Relaxed point defects in Hf3N4 (Pnma)

Each is one defect in a periodic cell, named by the atoms that it adds and removes. Nearby atoms may have rearranged, and its site needn't be the most stable one. Unless it was free, the lattice is the bulk crystal's, which may come from another functional.

One N vacancy (Hf48N63), relaxed in r2SCAN:
111
Lattice="-9.7179 -6.4012 0 19.4358 0 0 9.7179 12.8024 11.0007" pbc="T T T"
N 10.96 -4.002 0.325
N 1.242 -0.799 0.325
N 1.209 -4.019 0.359
N 10.927 -0.782 0.359
N -5.837 -5.601 0.582
N 3.881 -5.601 0.576
N 3.872 -2.399 0.585
N 13.59 -2.402 0.585
Hf -0.935 -3.921 1.074
Hf 8.783 -0.88 1.074
Hf 8.832 -4.025 1.155
Hf -0.886 -0.776 1.155
Hf -4.638 -4.002 1.382
Hf 5.09 -3.995 1.384
Hf 5.08 -0.799 1.382
Hf 14.808 -0.806 1.384
Hf 11.831 0.8 1.745
Hf 2.023 -2.406 1.791
Hf 11.741 -2.395 1.791
Hf 2.053 0.8 1.788
N -2.661 -0.797 2.329
N 7.1 -0.781 2.347
N 7.1 2.381 2.347
N 16.775 2.397 2.329
N -0.099 -2.386 2.432
N 9.619 -2.414 2.432
N -0.083 0.8 2.437
N -4.936 -2.402 3.062
N 4.782 -2.399 3.062
N 4.769 0.8 3.06
N 14.47 0.8 3.052
N 2.199 -0.805 3.173
N 11.89 -0.776 3.161
N 2.199 2.405 3.173
N 11.89 2.376 3.161
Hf 6.876 0.8 3.729
Hf 16.607 0.8 3.724
Hf 6.91 4.001 3.713
Hf 16.628 4 3.713
Hf 0.218 -0.793 4.121
Hf 9.939 -0.837 4.139
Hf 0.218 2.394 4.121
Hf 9.939 2.437 4.139
Hf 13.68 -0.801 4.346
Hf 13.68 2.401 4.346
Hf 3.969 -0.802 4.351
Hf 3.969 2.403 4.351
N 8.808 0.8 4.81
N -0.985 0.8 4.921
N 8.734 4.015 4.932
N 18.452 3.986 4.932
N 6.107 2.4 5.177
N 15.811 2.397 5.169
N 6.093 5.605 5.169
N 15.825 5.602 5.177
N 3.621 0.8 5.831
N 13.337 0.8 5.833
N 3.623 4.002 5.831
N 13.341 3.999 5.831
N 0.993 2.396 6.084
N 10.707 2.41 6.081
N 10.711 5.605 6.084
N 20.424 5.591 6.081
Hf 5.743 3.999 6.644
Hf 15.461 4.003 6.644
Hf 5.734 7.201 6.642
Hf 15.451 7.201 6.653
Hf 9.51 4.009 6.89
Hf 19.228 3.992 6.89
Hf 9.517 7.201 6.876
Hf 19.225 7.201 6.866
Hf 2.825 2.396 7.292
Hf 12.547 2.4 7.292
Hf 2.829 5.601 7.292
Hf 12.543 5.605 7.292
N 7.521 3.993 7.825
N 17.239 4.008 7.825
N 7.52 7.201 7.82
N 17.259 7.201 7.796
N 14.669 5.605 7.945
N 14.669 8.797 7.945
N 4.96 5.6 7.952
N 24.396 8.803 7.952
N 9.79 5.596 8.569
N 19.531 5.6 8.559
N 9.79 8.807 8.569
N 19.531 8.803 8.559
N 2.663 3.998 8.675
N 12.381 4.003 8.675
N 12.365 7.201 8.678
N 22.109 7.201 8.678
Hf 7.652 5.597 9.162
Hf 17.393 5.613 9.203
Hf 7.652 8.805 9.162
Hf 17.393 8.79 9.203
Hf 4.65 7.201 9.624
Hf 14.354 7.201 9.612
Hf 14.364 10.401 9.628
Hf 24.082 10.403 9.628
Hf 20.336 7.201 9.848
Hf 10.619 10.414 9.845
Hf 20.337 10.39 9.845
Hf 10.571 7.201 9.864
N 5.862 8.805 10.433
N 15.568 8.8 10.419
N 15.579 11.999 10.433
N 25.286 12.003 10.419
N 8.482 7.201 10.705
N 18.195 7.201 10.659
N 8.474 10.408 10.675
N 18.192 10.396 10.675
